Relaxed structures from a DFT study of the reaction O-H* + O-Zr(NMe2)3* → (O)2Zr(NMe2)2* + HNMe2 (later ligand exchange; following O-H* + Zr(NMe2)4 → O-Zr(NMe2)3* + HNMe2; the grafted Zr is bonded to two O of the surface) on hydroxylated monoclinic ZrO2(-111), with 4.5 bridging OH per nm²

They can include metastable forms and reference structures, such as a clean host or a free molecule. Learned potentials proposed many of the starting structures, and made any amorphous part.

A slab (C4H22N2O78Zr37), relaxed in r2SCAN+rVV10 with the first 45 atoms held:
143
Lattice="11.9703 0 0 -4.9808 11.1149 0 0 0 27.5" pbc="T T F"
H 0.136 2.003 6.001
H 6.455 5.707 6.001
H 0.808 9.414 6
H 7.439 2.71 6.131
H 1.79 6.416 6.131
H -3.862 10.115 6.135
O -0.314 2.757 6.399
O 6.005 6.461 6.4
O 0.357 10.167 6.4
O 7.946 3.331 6.665
O 2.297 7.037 6.664
O -3.355 10.739 6.665
O 10.665 0.424 7.316
O 5.014 4.129 7.315
O -0.636 7.834 7.316
O 4.15 0.677 7.63
O 8.146 0.699 7.563
Zr 9.684 2.355 7.648
O -1.501 4.382 7.631
O 2.496 4.404 7.561
Zr 4.033 6.059 7.648
O -3.154 8.109 7.562
O 4.819 8.087 7.63
Zr -1.617 9.764 7.648
Zr 3.741 2.632 8.046
Zr -1.91 6.337 8.046
Zr 4.411 10.042 8.046
Zr 6.226 0.108 8.101
Zr 0.575 3.813 8.1
Zr 6.894 7.518 8.101
O 1.75 2.014 8.175
O 8.07 5.719 8.178
O 2.42 9.424 8.178
Zr 0.501 0.4 8.405
Zr 6.821 4.106 8.405
Zr 1.17 7.811 8.405
O 5.89 2.14 8.743
O 0.24 5.845 8.743
O 6.559 9.55 8.743
O -0.659 2.231 9.026
O 5.661 5.936 9.027
O 0.01 9.641 9.027
O 8.57 3.07 9.241
O 2.919 6.775 9.241
O -2.731 10.48 9.24
O 3.79 3.015 9.98
O -1.858 6.708 9.992
O 4.475 10.43 9.989
O 6.684 0.189 10.312
O 1.024 3.907 10.302
O 7.359 7.587 10.329
O 0.237 0.309 10.543
O 6.574 4.025 10.545
O 0.912 7.726 10.544
Zr 5.553 2.034 10.839
Zr -0.093 5.735 10.842
Zr 6.236 9.432 10.846
O 4.247 0.471 11.032
O -1.415 4.169 11.03
O 4.923 7.87 11.018
Zr -0.261 2.331 11.145
Zr 6.036 6.03 11.178
Zr 0.383 9.746 11.164
Zr 8.627 3.539 11.293
Zr 2.971 7.263 11.254
Zr -2.688 10.986 11.274
O 4.083 5.444 11.401
O -1.572 9.134 11.409
O 9.758 1.722 11.462
Zr 8.43 0.155 11.577
Zr 2.762 3.864 11.578
Zr -2.874 7.566 11.59
O 1.776 1.887 11.871
O 8.111 5.54 11.936
O 2.459 9.295 11.885
O 7.29 1.986 12.086
O 1.645 5.706 12.107
O -4.002 9.402 12.113
O 4.555 2.971 12.406
O -1.098 6.607 12.443
O 5.213 10.266 12.449
O -0.198 2.911 13.136
O 6.092 6.49 13.21
O 0.423 10.158 13.18
O 3.333 7.36 13.388
O -2.312 11.062 13.395
O 8.929 3.588 13.558
O 8.154 0.073 13.695
O 2.455 3.777 13.682
O -3.216 7.461 13.695
Zr 2.172 9.206 14.017
Zr 1.463 1.847 14.131
Zr 7.846 5.453 14.072
O 0.243 0.159 14.224
Zr 7.614 2.023 14.336
Zr 2.163 5.821 14.321
O 0.951 7.62 14.336
Zr -3.528 9.504 14.305
Zr 4.54 3.259 14.361
Zr -1.061 7.006 14.375
Zr 5.297 10.616 14.393
O 5.674 1.432 14.471
O 6.576 3.859 14.504
Zr -1.089 3.67 14.773
O 4.187 5.244 14.793
O 0.217 5.275 14.825
Zr 4.971 7.234 14.791
O -1.48 8.933 14.82
Zr -0.715 10.972 14.758
O 6.507 8.907 14.867
O 9.843 1.578 15.019
O -2.311 5.492 15.12
O 3.997 9.15 15.075
O 3.306 1.795 15.164
O 0.378 2.576 15.635
O 1.105 10.123 15.742
O 6.719 6.325 15.789
O -2.653 10.58 16.022
O 3.034 6.858 16.051
H 1.601 10.857 16.14
H 7.227 7.006 16.243
H 1.918 0.249 16.403
O 7.627 1.639 16.434
H 2.575 7.622 16.416
Zr 9.447 1.594 16.965
H 8.063 4.143 17.282
N 10.107 3.547 17.403
H 9.206 5.466 17.472
H 5.189 8.772 17.541
H 7.25 10.185 17.483
H 0.089 0.822 17.614
N 5.25 10.884 17.554
H -0.374 5.021 17.71
H 3.617 9.568 17.672
H 0.197 3.355 17.806
C 8.993 4.436 17.774
C 6.651 10.979 17.946
C 4.661 9.63 17.981
C -0.637 4.01 18.051
H 8.832 4.422 18.86
H 6.775 10.907 19.035
H -0.769 4.056 19.14
H 4.718 9.523 19.073
